Relaxed structures from a DFT study of these cases:
- a layer of atomic N on the W(110) surface; 5.3 N atoms/nm²
- subsurface interstitial N under the W(110) surface
- inward diffusion of N at the W(110) surface
- outward diffusion of N at the W(110) surface
- the transition state for diffusion of N into the W(110) surface

They can include metastable forms, forms that only their symmetry keeps from distorting, and reference structures, such as a clean host or a free molecule. Many lattices were held, and may come from another functional. Learned potentials proposed many of the starting structures, and made any amorphous part.

A slab (3 N and 48 W atoms), relaxed in rev-vdW-DF2 with the first 16 atoms held:
51
Lattice="7.7703 0 0 -2.5901 7.3259 0 0 0 24.7" pbc="T T F"
W 0 0 5.5
W 2.59 0.916 5.5
W 5.18 1.831 5.5
W 0 2.747 5.5
W 2.59 3.663 5.5
W 5.18 4.579 5.5
W 0 5.494 5.5
W 2.59 6.41 5.5
W 3.885 0 7.743
W 6.475 0.916 7.743
W 1.295 1.831 7.743
W 3.885 2.747 7.743
W -1.295 3.663 7.743
W 1.295 4.579 7.743
W 3.885 5.494 7.743
W -1.295 6.41 7.743
W 2.589 0.917 9.987
W 5.18 1.828 9.993
W -0.001 2.747 9.988
W 2.59 3.663 9.993
W 5.181 4.579 9.99
W 0 5.495 9.991
W 2.59 6.41 9.988
W 5.178 7.325 9.994
W 6.477 0.917 12.235
W 1.289 1.836 12.224
W 3.893 2.75 12.225
W -1.292 3.658 12.224
W 1.292 4.572 12.229
W 3.883 5.492 12.232
W -1.299 6.411 12.224
W 1.296 7.325 12.234
W 2.56 0.941 14.415
W 2.582 6.405 14.44
W 5.184 1.819 14.524
W 0.009 2.74 14.486
W 2.606 3.677 14.498
W 5.211 4.561 14.462
W -0.004 5.487 14.497
W 5.155 7.315 14.516
W 3.834 2.673 16.62
W 1.411 4.723 16.645
W -1.265 6.472 16.625
W 3.714 0.093 16.659
W 1.227 1.874 16.696
W 6.316 0.704 16.786
W 4.107 5.315 16.785
W -1.223 3.6 16.852
N 2.585 6.373 17.561
N -0.425 2.07 17.806
N 5.746 5.05 17.889

A slab (3 N and 48 W atoms), relaxed in rev-vdW-DF2 with the first 16 atoms held:
51
Lattice="7.7703 0 0 -2.5901 7.3259 0 0 0 24.7" pbc="T T F"
W 0 0 5.5
W 2.59 0.916 5.5
W 5.18 1.831 5.5
W 0 2.747 5.5
W 2.59 3.663 5.5
W 5.18 4.579 5.5
W 0 5.494 5.5
W 2.59 6.41 5.5
W 3.885 0 7.743
W 6.475 0.916 7.743
W 1.295 1.831 7.743
W 3.885 2.747 7.743
W -1.295 3.663 7.743
W 1.295 4.579 7.743
W 3.885 5.494 7.743
W -1.295 6.41 7.743
W 2.591 0.918 9.988
W 5.181 1.832 9.992
W 0 2.747 9.99
W 2.59 3.663 9.991
W 5.179 4.579 9.987
W -0.001 5.494 9.992
W 2.589 6.409 9.99
W 5.18 7.325 9.991
W 6.471 0.918 12.225
W 1.294 1.827 12.225
W 3.885 2.745 12.231
W -1.294 3.667 12.225
W 1.293 4.578 12.23
W 3.885 5.496 12.24
W -1.292 6.415 12.222
W 1.299 7.323 12.226
W 0.011 0.025 14.51
W 2.604 0.895 14.475
W 5.189 1.84 14.477
W -0.018 2.753 14.458
W 2.578 3.641 14.498
W 5.173 4.601 14.453
W 0.009 5.49 14.473
W 2.594 6.412 14.47
W 1.285 4.635 16.644
W 3.855 0.02 16.694
W 3.974 2.785 16.657
W -1.285 3.649 16.674
W 3.797 5.435 16.659
W -1.367 6.368 16.699
W 6.512 0.863 16.751
W 1.354 1.883 16.8
N 2.973 1.427 17.822
N -0.246 2.435 17.818
N 4.817 6.73 17.821

A slab (3 N and 48 W atoms), relaxed in rev-vdW-DF2 with the first 16 atoms held:
51
Lattice="7.7703 0 0 -2.5901 7.3259 0 0 0 24.7" pbc="T T F"
W 0 0 5.5
W 2.59 0.916 5.5
W 5.18 1.831 5.5
W 0 2.747 5.5
W 2.59 3.663 5.5
W 5.18 4.579 5.5
W 0 5.494 5.5
W 2.59 6.41 5.5
W 3.885 0 7.743
W 6.475 0.916 7.743
W 1.295 1.831 7.743
W 3.885 2.747 7.743
W -1.295 3.663 7.743
W 1.295 4.579 7.743
W 3.885 5.494 7.743
W -1.295 6.41 7.743
W 2.59 0.916 9.99
W 5.181 1.833 9.986
W 0 2.747 9.99
W 2.59 3.662 9.989
W 5.18 4.578 9.991
W 0.001 5.496 9.986
W 2.59 6.41 9.991
W 5.179 7.324 9.99
W 3.889 0.004 12.23
W 6.478 0.917 12.229
W 1.291 1.825 12.222
W 3.883 2.747 12.232
W -1.292 3.668 12.23
W 1.295 4.577 12.232
W 3.884 5.493 12.222
W -1.295 6.413 12.229
W 2.579 3.647 14.431
W 2.578 0.91 14.496
W 5.179 1.846 14.47
W -0.001 2.733 14.496
W 5.182 4.593 14.494
W 0.014 5.498 14.47
W 2.603 6.416 14.494
W 5.175 7.318 14.453
W 1.331 1.882 16.613
W 6.473 3.664 16.644
W 3.819 5.401 16.626
W 1.297 7.325 16.644
W 3.9 2.723 16.689
W 1.267 4.585 16.689
W 6.478 0.895 16.827
W -1.315 6.405 16.827
N 5.524 2.32 17.837
N 0.347 5.982 17.837
N 4.755 6.724 17.821

A slab (3 N and 48 W atoms), relaxed in rev-vdW-DF2 with the first 16 atoms held:
51
Lattice="7.7703 0 0 -2.5901 7.3259 0 0 0 24.7" pbc="T T F"
W 0 0 5.5
W 2.59 0.916 5.5
W 5.18 1.831 5.5
W 0 2.747 5.5
W 2.59 3.663 5.5
W 5.18 4.579 5.5
W 0 5.494 5.5
W 2.59 6.41 5.5
W 3.885 0 7.743
W 6.475 0.916 7.743
W 1.295 1.831 7.743
W 3.885 2.747 7.743
W -1.295 3.663 7.743
W 1.295 4.579 7.743
W 3.885 5.494 7.743
W -1.295 6.41 7.743
W 0.001 0.001 9.988
W 2.59 0.917 9.991
W 5.18 1.832 9.99
W 0 2.746 9.991
W 2.59 3.662 9.988
W 5.182 4.58 9.993
W 0 5.494 9.991
W 2.588 6.409 9.993
W 3.885 0 12.237
W 6.476 0.909 12.222
W 1.295 1.831 12.228
W 3.884 2.754 12.222
W -1.295 3.663 12.237
W 1.295 4.578 12.231
W 3.885 5.495 12.215
W -1.295 6.411 12.231
W 2.594 0.938 14.469
W 5.18 1.832 14.473
W -0.004 2.726 14.469
W 2.579 3.7 14.467
W 5.185 4.563 14.485
W 0 5.495 14.508
W 2.586 6.426 14.485
W 5.192 7.288 14.467
W 1.295 1.832 16.631
W 6.542 0.955 16.659
W 3.819 2.708 16.659
W 1.233 4.501 16.666
W -1.233 6.488 16.666
W 6.433 3.686 16.761
W 3.885 5.495 16.84
W 1.338 7.303 16.761
N 5.181 1.832 17.77
N 5.579 5.165 17.829
N 2.192 5.824 17.829

A slab (3 N and 48 W atoms), relaxed in rev-vdW-DF2 with the first 16 atoms held:
51
Lattice="7.7703 0 0 -2.5901 7.3259 0 0 0 24.7" pbc="T T F"
W 0 0 5.5
W 2.59 0.916 5.5
W 5.18 1.831 5.5
W 0 2.747 5.5
W 2.59 3.663 5.5
W 5.18 4.579 5.5
W 0 5.494 5.5
W 2.59 6.41 5.5
W 3.885 0 7.743
W 6.475 0.916 7.743
W 1.295 1.831 7.743
W 3.885 2.747 7.743
W -1.295 3.663 7.743
W 1.295 4.579 7.743
W 3.885 5.494 7.743
W -1.295 6.41 7.743
W 7.768 0 9.986
W 2.59 0.917 9.989
W 5.175 1.834 9.989
W -0.001 2.749 9.988
W 2.591 3.666 9.992
W 5.181 4.58 9.993
W 0.002 5.492 9.987
W 2.588 6.408 9.992
W 6.465 0.918 12.218
W 1.299 1.838 12.213
W 3.884 2.75 12.234
W 6.464 3.662 12.241
W 1.292 4.575 12.239
W 3.885 5.49 12.241
W -1.286 6.397 12.223
W 1.298 7.318 12.236
W 0.051 0.053 14.372
W 2.601 0.904 14.456
W 5.173 1.814 14.492
W -0.034 2.742 14.477
W 2.559 3.627 14.488
W -0.011 5.476 14.506
W 2.576 6.369 14.518
W 5.139 4.562 14.557
N 4.354 6.228 15.825
W 6.446 0.95 16.599
W 1.276 1.772 16.64
W 3.818 2.63 16.631
W -1.292 6.439 16.639
W 1.273 4.446 16.684
W 6.472 3.604 16.81
W 1.242 7.184 16.804
W 3.949 5.177 17.398
N 5.769 5.058 18.047
N 2.159 5.824 17.959

A slab (3 N and 48 W atoms), relaxed in rev-vdW-DF2 with the first 16 atoms held:
51
Lattice="7.7703 0 0 -2.5901 7.3259 0 0 0 24.7" pbc="T T F"
W 0 0 5.5
W 2.59 0.916 5.5
W 5.18 1.831 5.5
W 0 2.747 5.5
W 2.59 3.663 5.5
W 5.18 4.579 5.5
W 0 5.494 5.5
W 2.59 6.41 5.5
W 3.885 0 7.743
W 6.475 0.916 7.743
W 1.295 1.831 7.743
W 3.885 2.747 7.743
W -1.295 3.663 7.743
W 1.295 4.579 7.743
W 3.885 5.494 7.743
W -1.295 6.41 7.743
W 7.765 0.001 9.987
W 2.59 0.918 9.989
W 5.184 1.837 9.995
W -0.002 2.745 9.988
W 2.594 3.66 9.987
W 5.179 4.578 9.992
W 0.001 5.494 9.988
W 2.589 6.409 9.99
W 3.899 0.018 12.208
W 6.468 0.91 12.245
W 1.285 1.832 12.238
W 3.888 2.747 12.243
W 6.469 3.658 12.245
W 1.301 4.567 12.217
W 3.888 5.48 12.24
W -1.311 6.416 12.21
W 0.063 5.606 14.346
W 2.559 0.94 14.454
W 5.148 1.783 14.521
W -0.053 2.696 14.517
W 2.569 3.667 14.513
W 5.193 4.533 14.537
W 2.598 6.378 14.494
W 5.165 7.279 14.5
N -0.75 4.407 15.726
W 3.761 2.615 16.632
W 6.51 0.884 16.664
W 1.235 1.731 16.719
W 1.155 4.42 16.674
W -1.302 6.409 16.653
W 1.277 7.222 16.726
W 3.802 5.428 16.926
W 6.188 3.505 17.215
N 2.101 5.736 17.85
N 5.479 5.164 17.993

A slab (3 N and 48 W atoms), relaxed in rev-vdW-DF2 with the first 16 atoms held:
51
Lattice="7.7703 0 0 -2.5901 7.3259 0 0 0 24.7" pbc="T T F"
W 0 0 5.5
W 2.59 0.916 5.5
W 5.18 1.831 5.5
W 0 2.747 5.5
W 2.59 3.663 5.5
W 5.18 4.579 5.5
W 0 5.494 5.5
W 2.59 6.41 5.5
W 3.885 0 7.743
W 6.475 0.916 7.743
W 1.295 1.831 7.743
W 3.885 2.747 7.743
W -1.295 3.663 7.743
W 1.295 4.579 7.743
W 3.885 5.494 7.743
W -1.295 6.41 7.743
W 2.595 0.915 9.985
W 5.18 1.83 9.991
W -0.001 2.747 9.982
W 2.593 3.668 9.996
W 5.178 4.585 9.99
W 0.001 5.499 9.995
W 2.586 6.407 9.99
W 5.181 7.323 9.992
W 6.466 0.898 12.21
W 1.305 1.825 12.207
W 3.879 2.758 12.238
W 6.468 3.669 12.21
W 1.292 4.581 12.239
W 3.882 5.499 12.242
W -1.287 6.406 12.246
W 1.299 7.322 12.25
W -0.061 2.641 14.327
W 2.569 0.962 14.457
W 5.169 1.836 14.508
W 2.607 3.721 14.525
W 5.209 4.566 14.472
W 2.591 6.432 14.493
W -2.58 7.297 14.519
W 0.028 5.51 14.583
N 0.626 3.786 15.851
W 1.308 1.915 16.622
W 3.816 0.209 16.73
W 6.463 0.902 16.698
W 3.854 2.788 16.67
W -1.256 3.721 16.716
W -1.166 6.578 16.737
W 4.17 5.47 16.804
W 1.683 4.968 17.034
N 2.791 6.69 17.713
N 5.788 5.086 17.899

A slab (3 N and 48 W atoms), relaxed in rev-vdW-DF2 with the first 16 atoms held:
51
Lattice="7.7703 0 0 -2.5901 7.3259 0 0 0 24.7" pbc="T T F"
W 0 0 5.5
W 2.59 0.916 5.5
W 5.18 1.831 5.5
W 0 2.747 5.5
W 2.59 3.663 5.5
W 5.18 4.579 5.5
W 0 5.494 5.5
W 2.59 6.41 5.5
W 3.885 0 7.743
W 6.475 0.916 7.743
W 1.295 1.831 7.743
W 3.885 2.747 7.743
W -1.295 3.663 7.743
W 1.295 4.579 7.743
W 3.885 5.494 7.743
W -1.295 6.41 7.743
W 0.002 0.004 9.992
W 2.586 0.913 9.986
W 5.179 1.832 9.992
W 0.004 2.748 9.982
W 2.588 3.664 9.991
W 5.181 4.581 9.988
W 0.003 5.497 9.998
W 2.589 6.412 9.986
W 3.888 0.006 12.246
W 6.478 0.925 12.223
W 3.876 2.733 12.207
W -1.283 3.661 12.227
W 1.299 4.588 12.238
W 3.885 5.5 12.226
W -1.29 6.418 12.22
W 1.298 1.842 12.25
W 5.14 4.459 14.37
W -0.007 0.048 14.509
W 2.612 0.962 14.489
W 5.205 1.812 14.511
W 0.015 2.772 14.492
W 2.585 3.693 14.513
W -0.002 5.533 14.541
W 2.604 6.413 14.477
N -1.828 5.827 15.57
W 3.879 2.688 16.645
W 6.579 1.032 16.746
W 1.301 1.88 16.69
W 1.339 4.563 16.729
W 1.397 7.304 16.712
W -1.233 3.646 16.786
W 4.027 5.468 16.847
W -1.137 6.575 17.172
N 2.477 6.031 17.83
N 5.631 5.017 18.003

A slab (3 N and 48 W atoms), relaxed in rev-vdW-DF2 with the first 16 atoms held:
51
Lattice="7.7703 0 0 -2.5901 7.3259 0 0 0 24.7" pbc="T T F"
W 0 0 5.5
W 2.59 0.916 5.5
W 5.18 1.831 5.5
W 0 2.747 5.5
W 2.59 3.663 5.5
W 5.18 4.579 5.5
W 0 5.494 5.5
W 2.59 6.41 5.5
W 3.885 0 7.743
W 6.475 0.916 7.743
W 1.295 1.831 7.743
W 3.885 2.747 7.743
W -1.295 3.663 7.743
W 1.295 4.579 7.743
W 3.885 5.494 7.743
W -1.295 6.41 7.743
W 2.617 0.896 9.961
W 5.177 1.837 9.993
W -0.002 2.748 10.017
W 2.591 3.659 9.99
W 5.152 4.599 9.965
W -0.005 5.495 9.994
W 2.588 6.411 9.995
W -2.585 7.324 9.992
W 3.827 5.533 12.241
W 1.357 7.286 12.249
W 6.494 0.939 12.255
W 1.562 1.641 12.25
W 3.883 2.746 12.252
N 0.003 2.75 12.27
W 6.205 3.847 12.255
W 1.282 4.551 12.26
W -1.293 6.408 12.254
W 2.616 0.905 14.53
W 5.174 1.835 14.54
W -0.002 2.729 14.462
W 2.604 3.673 14.546
W 5.162 4.595 14.546
W -0.01 5.494 14.539
W 2.58 6.413 14.512
W 5.173 7.303 14.542
W 6.533 0.997 16.646
W 1.3 1.828 16.689
W 3.834 2.666 16.679
W 1.239 4.479 16.684
W -1.256 6.488 16.714
W 6.44 3.699 16.759
W 1.339 7.275 16.769
W 3.865 5.5 16.901
N 5.546 5.11 17.874
N 2.183 5.84 17.88

A slab (3 N and 48 W atoms), relaxed in rev-vdW-DF2 with the first 16 atoms held:
51
Lattice="7.7703 0 0 -2.5901 7.3259 0 0 0 24.7" pbc="T T F"
W 0 0 5.5
W 2.59 0.916 5.5
W 5.18 1.831 5.5
W 0 2.747 5.5
W 2.59 3.663 5.5
W 5.18 4.579 5.5
W 0 5.494 5.5
W 2.59 6.41 5.5
W 3.885 0 7.743
W 6.475 0.916 7.743
W 1.295 1.831 7.743
W 3.885 2.747 7.743
W -1.295 3.663 7.743
W 1.295 4.579 7.743
W 3.885 5.494 7.743
W -1.295 6.41 7.743
W 2.561 0.936 9.961
W 5.175 1.833 9.994
W 0.001 2.746 9.993
W 2.594 3.662 9.994
W 5.21 4.559 9.961
W -0.004 5.497 9.995
W 2.591 6.408 10.02
W -2.587 7.321 9.994
W 3.621 0.192 12.247
W 4.148 5.309 12.24
W 6.451 0.896 12.26
W 1.237 1.875 12.258
W 3.885 2.75 12.257
W -1.24 3.621 12.253
W 1.309 4.606 12.259
W -1.296 6.413 12.256
N 2.59 6.413 12.263
W 2.557 0.945 14.534
W 5.172 1.836 14.542
W -0.006 2.733 14.498
W 2.604 3.68 14.55
W 5.21 4.56 14.544
W -0.008 5.498 14.543
W 2.576 6.417 14.486
W 5.173 7.3 14.541
W 6.522 0.978 16.655
W 1.284 1.834 16.698
W 3.83 2.666 16.68
W 1.247 4.495 16.692
W -1.266 6.483 16.72
W 6.451 3.688 16.767
W 1.334 7.283 16.754
W 3.869 5.504 16.888
N 5.548 5.092 17.873
N 2.197 5.869 17.874

A slab (3 N and 48 W atoms), relaxed in rev-vdW-DF2 with the first 16 atoms held:
51
Lattice="7.7703 0 0 -2.5901 7.3259 0 0 0 24.7" pbc="T T F"
W 0 0 5.5
W 2.59 0.916 5.5
W 5.18 1.831 5.5
W 0 2.747 5.5
W 2.59 3.663 5.5
W 5.18 4.579 5.5
W 0 5.494 5.5
W 2.59 6.41 5.5
W 3.885 0 7.743
W 6.475 0.916 7.743
W 1.295 1.831 7.743
W 3.885 2.747 7.743
W -1.295 3.663 7.743
W 1.295 4.579 7.743
W 3.885 5.494 7.743
W -1.295 6.41 7.743
W 2.6 0.904 9.969
W 5.182 1.821 10.002
W -0.015 2.754 9.965
W 2.608 3.689 9.965
W 5.176 4.578 10.008
W -0.01 5.493 10.003
W 2.59 6.402 10.007
W 5.176 7.32 9.999
W 1.38 1.963 12.053
W 3.899 2.715 12.247
W 6.461 3.633 12.247
W 1.26 4.582 12.249
W 1.278 7.305 12.247
W 6.464 0.866 12.281
W 3.852 5.445 12.268
W -1.335 6.388 12.285
N 0.589 0.808 13.43
W 2.488 0.832 14.502
W -0.044 2.603 14.498
W 2.53 3.59 14.528
W 5.13 4.418 14.534
W 2.463 6.308 14.54
W 5.111 1.716 14.567
W -0.087 5.383 14.573
W 4.979 7.015 14.832
W 1.206 1.711 16.735
W 3.719 2.559 16.654
W 1.154 4.358 16.714
W 6.394 0.918 16.761
W 6.351 3.579 16.791
W -1.29 6.375 16.808
W 1.263 7.163 16.791
W 3.792 5.305 16.983
N 5.485 5.003 17.928
N 2.107 5.718 17.91

A slab (3 N and 48 W atoms), relaxed in rev-vdW-DF2 with the first 16 atoms held:
51
Lattice="7.7703 0 0 -2.5901 7.3259 0 0 0 24.7" pbc="T T F"
W 0 0 5.5
W 2.59 0.916 5.5
W 5.18 1.831 5.5
W 0 2.747 5.5
W 2.59 3.663 5.5
W 5.18 4.579 5.5
W 0 5.494 5.5
W 2.59 6.41 5.5
W 3.885 0 7.743
W 6.475 0.916 7.743
W 1.295 1.831 7.743
W 3.885 2.747 7.743
W -1.295 3.663 7.743
W 1.295 4.579 7.743
W 3.885 5.494 7.743
W -1.295 6.41 7.743
W 2.579 0.914 9.998
W 5.18 1.828 10.014
W -0.004 2.744 9.988
W 2.603 3.65 9.969
W 5.181 4.571 9.998
W -0.015 5.503 9.97
W 2.608 6.435 9.964
W 5.175 7.324 10.013
W 1.395 4.712 12.051
W 3.905 5.463 12.247
W 3.85 0.01 12.252
W 6.439 0.867 12.274
W 1.253 1.809 12.287
W 3.866 2.729 12.25
W 6.467 3.623 12.287
W -1.309 6.387 12.251
N 0.565 3.583 13.395
W 2.501 0.812 14.528
W -0.055 5.367 14.547
W 2.52 6.327 14.509
W 5.058 1.718 14.561
W 2.495 3.586 14.556
W 5.102 4.447 14.55
W 5.107 7.144 14.576
W -0.188 2.431 14.764
W 3.736 2.555 16.689
W 1.15 4.354 16.739
W -1.324 6.335 16.734
W 6.382 0.824 16.757
W 1.218 1.654 16.794
W 6.313 3.579 16.849
W 1.231 7.148 16.765
W 3.787 5.35 16.912
N 5.438 5.022 17.936
N 2.113 5.751 17.893

A slab (3 N and 48 W atoms), relaxed in rev-vdW-DF2 with the first 16 atoms held:
51
Lattice="7.7703 0 0 -2.5901 7.3259 0 0 0 24.7" pbc="T T F"
W 0 0 5.5
W 2.59 0.916 5.5
W 5.18 1.831 5.5
W 0 2.747 5.5
W 2.59 3.663 5.5
W 5.18 4.579 5.5
W 0 5.494 5.5
W 2.59 6.41 5.5
W 3.885 0 7.743
W 6.475 0.916 7.743
W 1.295 1.831 7.743
W 3.885 2.747 7.743
W -1.295 3.663 7.743
W 1.295 4.579 7.743
W 3.885 5.494 7.743
W -1.295 6.41 7.743
W 0.012 -0.001 10.004
W 2.596 0.916 10.003
W 5.163 1.805 9.966
W 0.016 2.739 9.968
W 2.588 3.673 10.001
W 5.168 4.593 9.966
W 0.005 5.5 10
W 2.589 6.414 10.012
W 6.378 3.531 12.051
W 6.509 0.911 12.249
W 3.866 2.78 12.247
W 3.906 5.517 12.245
W 3.92 0.05 12.279
W 1.31 1.855 12.252
W 1.3 4.619 12.285
W -1.248 6.437 12.282
N -0.563 4.645 13.429
W 2.645 1.085 14.529
W 5.243 1.921 14.532
W 0.054 2.862 14.491
W 5.287 4.664 14.496
W 2.702 6.527 14.535
W 0.083 0.088 14.574
W 2.68 3.807 14.583
W 0.194 5.788 14.828
W 6.618 1.15 16.656
W 3.941 2.809 16.677
W 1.39 1.982 16.75
W -1.253 3.851 16.798
W 1.347 4.581 16.803
W -1.158 6.715 16.836
W 4.046 0.13 16.863
W 3.981 5.635 16.907
N 5.649 5.282 17.904
N 2.314 5.996 17.911
